Relaxed structures from a DFT study of PF3 adsorbed on Pt(111)

They can include metastable forms and reference structures, such as a clean host or a free molecule. Learned potentials proposed many of the starting structures, and made any amorphous part.

A slab (F3PPt76), relaxed in rev-vdW-DF2 with the first 38 atoms held:
80
Lattice="12.1874 0 0 -6.0937 10.5546 0 0 0 22.5" pbc="T T F"
Pt 0 0 6
Pt 4.811 0.555 6
Pt 9.622 1.111 6
Pt 2.245 1.667 6
Pt 7.056 2.222 6
Pt -0.321 2.777 6
Pt 4.49 3.333 6
Pt 9.301 3.889 6
Pt 1.924 4.444 6
Pt 6.735 5 6
Pt -0.641 5.555 6
Pt 4.169 6.111 6
Pt -3.207 6.666 6
Pt 1.604 7.222 6
Pt 6.414 7.777 6
Pt -0.962 8.333 6
Pt 3.849 8.888 6
Pt -3.528 9.444 6
Pt 1.283 9.999 6
Pt 3.207 0.37 8.283
Pt 8.018 0.926 8.283
Pt 0.641 1.481 8.283
Pt 5.452 2.037 8.283
Pt 10.263 2.592 8.283
Pt 2.886 3.148 8.283
Pt 7.697 3.703 8.283
Pt 0.321 4.259 8.283
Pt 5.132 4.814 8.283
Pt -2.245 5.37 8.283
Pt 2.566 5.925 8.283
Pt 7.377 6.481 8.283
Pt 0 7.036 8.283
Pt 4.811 7.592 8.283
Pt -2.566 8.147 8.283
Pt 2.245 8.703 8.283
Pt -5.132 9.258 8.283
Pt -0.321 9.814 8.283
Pt 4.49 10.369 8.283
Pt 6.414 0.734 10.535
Pt 11.235 1.291 10.535
Pt 3.851 1.85 10.541
Pt 8.664 2.405 10.535
Pt 1.285 2.954 10.534
Pt 6.097 3.515 10.541
Pt -1.28 4.07 10.541
Pt 3.53 4.627 10.539
Pt 8.341 5.188 10.536
Pt 0.963 5.738 10.538
Pt 5.782 6.295 10.536
Pt -1.601 6.849 10.541
Pt 3.21 7.405 10.539
Pt 0.639 8.519 10.534
Pt 5.457 9.07 10.542
Pt 2.89 10.182 10.539
Pt 1.621 0.164 10.589
Pt -4.156 7.981 10.586
Pt -1.944 9.625 10.588
Pt 12.155 0.021 12.829
Pt 4.851 0.591 12.824
Pt 9.62 1.122 12.833
Pt 2.249 1.719 12.828
Pt 7.075 2.231 12.832
Pt -0.314 2.785 12.835
Pt 4.502 3.347 12.836
Pt 9.31 3.882 12.833
Pt 1.93 4.462 12.833
Pt 6.742 5.003 12.834
Pt -0.63 5.553 12.836
Pt 4.169 6.114 12.831
Pt -3.191 6.628 12.829
Pt 1.621 7.223 12.833
Pt 6.392 7.759 12.828
Pt -0.916 8.318 12.828
Pt 3.849 8.895 12.836
Pt 1.296 10.004 12.835
Pt -3.52 9.452 13.024
P -3.513 9.457 15.176
F -4.038 8.192 15.931
F -2.148 9.637 15.919
F -4.344 10.551 15.923

A slab (F3PPt76), relaxed in rev-vdW-DF2 with the first 38 atoms held:
80
Lattice="12.1874 0 0 -6.0937 10.5546 0 0 0 22.5" pbc="T T F"
Pt 0 0 6
Pt 4.811 0.555 6
Pt 9.622 1.111 6
Pt 2.245 1.667 6
Pt 7.056 2.222 6
Pt -0.321 2.777 6
Pt 4.49 3.333 6
Pt 9.301 3.889 6
Pt 1.924 4.444 6
Pt 6.735 5 6
Pt -0.641 5.555 6
Pt 4.169 6.111 6
Pt -3.207 6.666 6
Pt 1.604 7.222 6
Pt 6.414 7.777 6
Pt -0.962 8.333 6
Pt 3.849 8.888 6
Pt -3.528 9.444 6
Pt 1.283 9.999 6
Pt 3.207 0.37 8.283
Pt 8.018 0.926 8.283
Pt 0.641 1.481 8.283
Pt 5.452 2.037 8.283
Pt 10.263 2.592 8.283
Pt 2.886 3.148 8.283
Pt 7.697 3.703 8.283
Pt 0.321 4.259 8.283
Pt 5.132 4.814 8.283
Pt -2.245 5.37 8.283
Pt 2.566 5.925 8.283
Pt 7.377 6.481 8.283
Pt 0 7.036 8.283
Pt 4.811 7.592 8.283
Pt -2.566 8.147 8.283
Pt 2.245 8.703 8.283
Pt -5.132 9.258 8.283
Pt -0.321 9.814 8.283
Pt 4.49 10.369 8.283
Pt 1.606 0.182 10.541
Pt 6.418 0.737 10.536
Pt 11.226 1.288 10.533
Pt 3.852 1.847 10.541
Pt 8.662 2.403 10.541
Pt 1.284 2.959 10.539
Pt 6.096 3.521 10.537
Pt -1.282 4.072 10.539
Pt 3.536 4.627 10.534
Pt 8.341 5.182 10.541
Pt 0.966 5.738 10.539
Pt -1.604 6.852 10.533
Pt 3.212 7.404 10.541
Pt 0.645 8.515 10.54
Pt -1.925 9.622 10.536
Pt 2.896 10.178 10.536
Pt 5.787 6.313 10.585
Pt -4.188 7.959 10.587
Pt 5.469 9.051 10.588
Pt 0.003 0.052 12.822
Pt 4.829 0.562 12.834
Pt 9.628 1.118 12.836
Pt 2.256 1.677 12.836
Pt 7.064 2.215 12.834
Pt -0.315 2.794 12.834
Pt 4.496 3.333 12.835
Pt 9.312 3.886 12.836
Pt 1.923 4.445 12.832
Pt 6.75 4.961 12.833
Pt -0.624 5.556 12.833
Pt 4.144 6.089 12.82
Pt -3.159 6.651 12.821
Pt 1.604 7.228 12.836
Pt -0.949 8.336 12.835
Pt 3.818 8.908 12.835
Pt -3.49 9.475 12.83
Pt 1.282 10.009 12.834
Pt 6.422 7.783 13.017
P 6.422 7.769 15.169
F 5.496 6.753 15.913
F 7.764 7.471 15.913
F 6.008 9.077 15.92

A slab (F3PPt76), relaxed in rev-vdW-DF2 with the first 38 atoms held:
80
Lattice="12.1874 0 0 -6.0937 10.5546 0 0 0 22.5" pbc="T T F"
Pt 0 0 6
Pt 4.811 0.555 6
Pt 9.622 1.111 6
Pt 2.245 1.667 6
Pt 7.056 2.222 6
Pt -0.321 2.777 6
Pt 4.49 3.333 6
Pt 9.301 3.889 6
Pt 1.924 4.444 6
Pt 6.735 5 6
Pt -0.641 5.555 6
Pt 4.169 6.111 6
Pt -3.207 6.666 6
Pt 1.604 7.222 6
Pt 6.414 7.777 6
Pt -0.962 8.333 6
Pt 3.849 8.888 6
Pt -3.528 9.444 6
Pt 1.283 9.999 6
Pt 3.207 0.37 8.283
Pt 8.018 0.926 8.283
Pt 0.641 1.481 8.283
Pt 5.452 2.037 8.283
Pt 10.263 2.592 8.283
Pt 2.886 3.148 8.283
Pt 7.697 3.703 8.283
Pt 0.321 4.259 8.283
Pt 5.132 4.814 8.283
Pt -2.245 5.37 8.283
Pt 2.566 5.925 8.283
Pt 7.377 6.481 8.283
Pt 0 7.036 8.283
Pt 4.811 7.592 8.283
Pt -2.566 8.147 8.283
Pt 2.245 8.703 8.283
Pt -5.132 9.258 8.283
Pt -0.321 9.814 8.283
Pt 4.49 10.369 8.283
Pt 1.606 0.188 10.537
Pt 6.424 0.732 10.537
Pt 11.229 1.294 10.537
Pt 3.855 1.86 10.537
Pt 8.667 2.393 10.54
Pt 1.295 2.972 10.54
Pt 6.101 3.514 10.537
Pt -1.28 4.072 10.536
Pt 8.339 5.183 10.537
Pt 0.966 5.742 10.538
Pt -1.613 6.852 10.539
Pt 0.642 8.515 10.537
Pt -1.931 9.626 10.536
Pt 3.547 4.658 10.568
Pt 5.772 6.3 10.562
Pt 3.218 7.406 10.562
Pt -4.198 7.959 10.569
Pt 5.453 9.065 10.562
Pt 2.908 10.155 10.568
Pt 0.023 0.042 12.82
Pt 4.819 0.564 12.827
Pt 9.632 1.114 12.836
Pt 2.261 1.682 12.83
Pt 7.067 2.218 12.832
Pt -0.313 2.796 12.829
Pt 4.503 3.341 12.833
Pt 9.316 3.893 12.829
Pt 1.937 4.459 12.835
Pt 6.765 4.976 12.821
Pt -0.641 5.56 12.828
Pt -3.204 6.673 12.835
Pt 1.576 7.227 12.822
Pt -0.965 8.346 12.828
Pt -3.52 9.453 12.834
Pt 1.29 10.005 12.835
Pt 6.435 7.787 12.946
Pt 3.849 8.907 12.947
Pt 4.173 6.106 12.95
P 4.823 7.607 14.773
F 5.631 6.516 15.617
F 3.474 7.45 15.617
F 5.362 8.852 15.618

A slab (F3PPt76), relaxed in rev-vdW-DF2 with the first 38 atoms held:
80
Lattice="12.1874 0 0 -6.0937 10.5546 0 0 0 22.5" pbc="T T F"
Pt 0 0 6
Pt 4.811 0.555 6
Pt 9.622 1.111 6
Pt 2.245 1.667 6
Pt 7.056 2.222 6
Pt -0.321 2.777 6
Pt 4.49 3.333 6
Pt 9.301 3.889 6
Pt 1.924 4.444 6
Pt 6.735 5 6
Pt -0.641 5.555 6
Pt 4.169 6.111 6
Pt -3.207 6.666 6
Pt 1.604 7.222 6
Pt 6.414 7.777 6
Pt -0.962 8.333 6
Pt 3.849 8.888 6
Pt -3.528 9.444 6
Pt 1.283 9.999 6
Pt 3.207 0.37 8.283
Pt 8.018 0.926 8.283
Pt 0.641 1.481 8.283
Pt 5.452 2.037 8.283
Pt 10.263 2.592 8.283
Pt 2.886 3.148 8.283
Pt 7.697 3.703 8.283
Pt 0.321 4.259 8.283
Pt 5.132 4.814 8.283
Pt -2.245 5.37 8.283
Pt 2.566 5.925 8.283
Pt 7.377 6.481 8.283
Pt 0 7.036 8.283
Pt 4.811 7.592 8.283
Pt -2.566 8.147 8.283
Pt 2.245 8.703 8.283
Pt -5.132 9.258 8.283
Pt -0.321 9.814 8.283
Pt 4.49 10.369 8.283
Pt 1.609 0.18 10.533
Pt 6.415 0.737 10.541
Pt 11.227 1.3 10.539
Pt 3.853 1.845 10.539
Pt 8.664 2.409 10.533
Pt 1.284 2.963 10.54
Pt 6.1 3.52 10.54
Pt 3.525 4.628 10.54
Pt 5.778 6.293 10.54
Pt 3.207 7.404 10.533
Pt 5.461 9.069 10.537
Pt 2.884 10.179 10.539
Pt -1.274 4.09 10.559
Pt 8.352 5.198 10.559
Pt 0.948 5.74 10.56
Pt -1.6 6.849 10.566
Pt -4.153 7.947 10.56
Pt 0.628 8.511 10.559
Pt -1.914 9.611 10.559
Pt 0 0.009 12.832
Pt 4.814 0.563 12.835
Pt 9.63 1.108 12.829
Pt 2.25 1.684 12.831
Pt 7.057 2.222 12.831
Pt -0.314 2.787 12.835
Pt 4.499 3.34 12.829
Pt 9.296 3.862 12.819
Pt 1.933 4.452 12.835
Pt 6.745 5.006 12.834
Pt 4.188 6.114 12.83
Pt 1.647 7.23 12.82
Pt 6.425 7.784 12.835
Pt 3.863 8.899 12.831
Pt -3.543 9.481 12.819
Pt 1.288 10.001 12.834
Pt -0.63 5.556 12.949
Pt -3.203 6.67 12.946
Pt -0.953 8.347 12.943
P -1.592 6.867 14.775
F -2.13 5.622 15.621
F -0.244 7.024 15.618
F -2.402 7.957 15.617

A slab (F3PPt76), relaxed in rev-vdW-DF2 with the first 38 atoms held:
80
Lattice="12.1874 0 0 -6.0937 10.5546 0 0 0 22.5" pbc="T T F"
Pt 0 0 6
Pt 4.811 0.555 6
Pt 9.622 1.111 6
Pt 2.245 1.667 6
Pt 7.056 2.222 6
Pt -0.321 2.777 6
Pt 4.49 3.333 6
Pt 9.301 3.889 6
Pt 1.924 4.444 6
Pt 6.735 5 6
Pt -0.641 5.555 6
Pt 4.169 6.111 6
Pt -3.207 6.666 6
Pt 1.604 7.222 6
Pt 6.414 7.777 6
Pt -0.962 8.333 6
Pt 3.849 8.888 6
Pt -3.528 9.444 6
Pt 1.283 9.999 6
Pt 3.207 0.37 8.283
Pt 8.018 0.926 8.283
Pt 0.641 1.481 8.283
Pt 5.452 2.037 8.283
Pt 10.263 2.592 8.283
Pt 2.886 3.148 8.283
Pt 7.697 3.703 8.283
Pt 0.321 4.259 8.283
Pt 5.132 4.814 8.283
Pt -2.245 5.37 8.283
Pt 2.566 5.925 8.283
Pt 7.377 6.481 8.283
Pt 0 7.036 8.283
Pt 4.811 7.592 8.283
Pt -2.566 8.147 8.283
Pt 2.245 8.703 8.283
Pt -5.132 9.258 8.283
Pt -0.321 9.814 8.283
Pt 4.49 10.369 8.283
Pt 1.606 0.183 10.539
Pt 11.223 1.296 10.535
Pt 3.853 1.848 10.542
Pt 1.287 2.959 10.539
Pt -1.283 4.067 10.534
Pt 3.537 4.624 10.534
Pt 8.34 5.182 10.541
Pt 0.966 5.737 10.535
Pt 5.775 6.287 10.535
Pt -1.602 6.848 10.541
Pt 3.21 7.403 10.541
Pt -4.168 7.959 10.54
Pt 0.643 8.519 10.534
Pt 5.453 9.07 10.539
Pt -1.916 9.628 10.536
Pt 2.89 10.182 10.54
Pt 6.427 0.759 10.585
Pt 8.641 2.402 10.587
Pt 6.112 3.498 10.588
Pt 0.016 0.001 12.833
Pt 4.788 0.536 12.831
Pt 9.667 1.097 12.831
Pt 2.245 1.672 12.836
Pt -0.308 2.781 12.835
Pt 4.455 3.354 12.824
Pt 9.341 3.922 12.82
Pt 1.922 4.455 12.833
Pt 6.738 5.049 12.832
Pt -0.623 5.563 12.833
Pt 4.176 6.118 12.836
Pt -3.197 6.678 12.836
Pt 1.612 7.213 12.834
Pt 6.42 7.793 12.834
Pt -0.957 8.334 12.835
Pt 3.86 8.886 12.836
Pt -3.528 9.446 12.832
Pt 1.299 9.957 12.822
Pt 7.063 2.228 13.017
P 7.062 2.217 15.169
F 6.861 0.857 15.912
F 8.339 2.721 15.916
F 5.985 3.069 15.918
